Relaxed surfaces of ThTeF2 (P4/nmm)

Miller indices refer to the conventional cell with roughly a = 5.4 Å, c = 6.1 Å. A slab's termination, or an adsorbate's site, needn't be the most stable one. Unless it was free, the lattice is the bulk crystal's, which may come from another functional.

A (101) slab (12 F, 6 Te and 6 Th atoms), relaxed in r2SCAN+rVV10:
24
Lattice="5.4855 0 0 0 8.1715 0 0 0 27.8174" pbc="T T F"
F 5.335 0.993 7.675
Te 5.375 4.579 8.777
Th 5.373 1.414 9.689
F 1.318 7.696 9.748
F 3.95 7.692 9.774
Th 2.631 5.816 10.055
Te 2.632 2.665 10.827
F 1.285 5.863 11.908
F 3.98 5.851 11.912
Te 5.374 0.794 12.9
Th 5.374 5.836 13.766
F 1.258 3.972 13.903
F 4.001 3.972 13.915
Th 2.631 2.108 14.051
Te 2.632 7.15 14.918
F 1.237 2.093 15.905
F 4.028 2.081 15.909
Te 5.375 5.279 16.991
Th 5.374 2.128 17.762
F 1.207 0.252 18.043
F 4.061 0.248 18.069
Th 2.631 6.53 18.128
Te 2.632 3.365 19.04
F 2.592 6.951 20.142

A (100) slab (12 F, 6 Te and 6 Th atoms), relaxed in r2SCAN+rVV10:
24
Lattice="5.4855 0 0 0 6.0567 0 0 0 32.0764" pbc="T T F"
F 2.63 2.64 7.666
Te 5.373 5.92 9.056
Th 2.63 1.488 9.376
F 1.263 2.931 10.54
F 3.998 2.931 10.54
Th 5.373 4.225 11.879
Te 2.63 5.903 12.06
F 1.251 2.956 13.274
F 4.009 2.956 13.274
Te 5.373 6.03 14.647
Th 2.63 1.747 14.689
F 1.259 3.028 16.038
F 4.001 3.028 16.038
Te 2.63 0.027 17.429
Th 5.373 4.309 17.388
F 1.266 3.1 18.802
F 3.994 3.1 18.802
Te 5.373 0.153 20.017
Th 2.63 1.831 20.198
F 1.255 3.126 21.536
F 4.005 3.126 21.536
Th 5.373 4.569 22.7
Te 2.63 0.137 23.021
F 5.373 3.416 24.411

A (201) slab (20 F, 10 Te and 10 Th atoms), relaxed in r2SCAN+rVV10:
40
Lattice="5.4855 0 0 0 13.2975 0 0 0 28.1124" pbc="T T F"
F 2.607 2.914 7.413
Te 5.35 13.157 7.716
F 5.34 9.446 7.807
Th 2.607 1.247 8.625
Th 5.35 10.447 9.607
Te 5.35 5.495 10.187
F 1.288 8.691 10.234
F 3.927 8.692 10.241
F 1.245 2.136 10.255
F 3.969 2.136 10.256
Te 2.607 11.893 10.354
Th 2.607 7.009 11.115
Th 5.35 2.818 11.993
F 1.233 1.054 12.743
F 3.981 1.054 12.744
F 1.252 7.686 12.833
F 3.963 7.684 12.835
Te 5.35 11.017 12.844
Te 2.607 4.341 12.851
Th 2.607 12.661 13.513
Th 5.35 8.277 14.599
Te 5.35 3.299 15.262
Te 2.607 9.921 15.268
F 1.22 13.254 15.277
F 3.994 13.252 15.279
F 1.239 6.586 15.369
F 3.976 6.586 15.37
Th 2.607 4.823 16.12
Th 5.35 0.631 16.998
Te 5.35 9.045 17.759
Te 2.607 2.145 17.926
F 1.226 5.505 17.857
F 3.988 5.504 17.857
F 1.185 12.245 17.871
F 4.03 12.246 17.878
Th 2.607 10.491 18.506
Th 5.35 6.393 19.488
F 2.597 11.492 20.306
Te 2.607 7.781 20.396
F 5.349 4.726 20.699

A (101) slab (20 F, 10 Te and 10 Th atoms), relaxed in r2SCAN+rVV10 with the first 14 atoms held:
40
Lattice="5.4855 0 0 0 8.1715 0 0 0 35.9489" pbc="T T F"
Th 2.743 2.113 14.075
Te 2.743 7.137 14.925
F 1.371 2.131 15.942
F 4.114 2.131 15.942
Te 0 5.296 16.958
Th 0 2.149 17.808
F 1.371 0.29 17.974
F 4.114 0.29 17.974
Th 2.743 6.602 18.141
Te 2.743 3.455 18.991
F 1.371 6.62 20.007
F 4.114 6.62 20.007
Te 0 1.614 21.024
Th 0 6.638 21.874
F 5.467 0.988 7.694
Te 5.485 4.58 8.777
Th 5.484 1.418 9.707
F 1.426 7.699 9.77
F 4.058 7.697 9.781
Th 2.742 5.817 10.052
Te 2.742 2.67 10.841
F 1.398 5.866 11.907
F 4.086 5.862 11.908
Te 0 0.8 12.924
Th 0 5.833 13.758
F 1.373 3.973 13.901
F 4.112 3.972 13.902
F 1.37 4.778 22.047
F 4.115 4.778 22.048
Th 2.742 2.918 22.191
Te 2.743 7.95 23.025
F 1.343 2.889 24.041
F 4.141 2.885 24.042
Te 5.484 6.081 25.108
Th 5.485 2.933 25.897
F 1.315 1.053 26.168
F 4.169 1.052 26.179
Th 2.741 7.332 26.242
Te 2.742 4.171 27.172
F 2.724 7.763 28.255
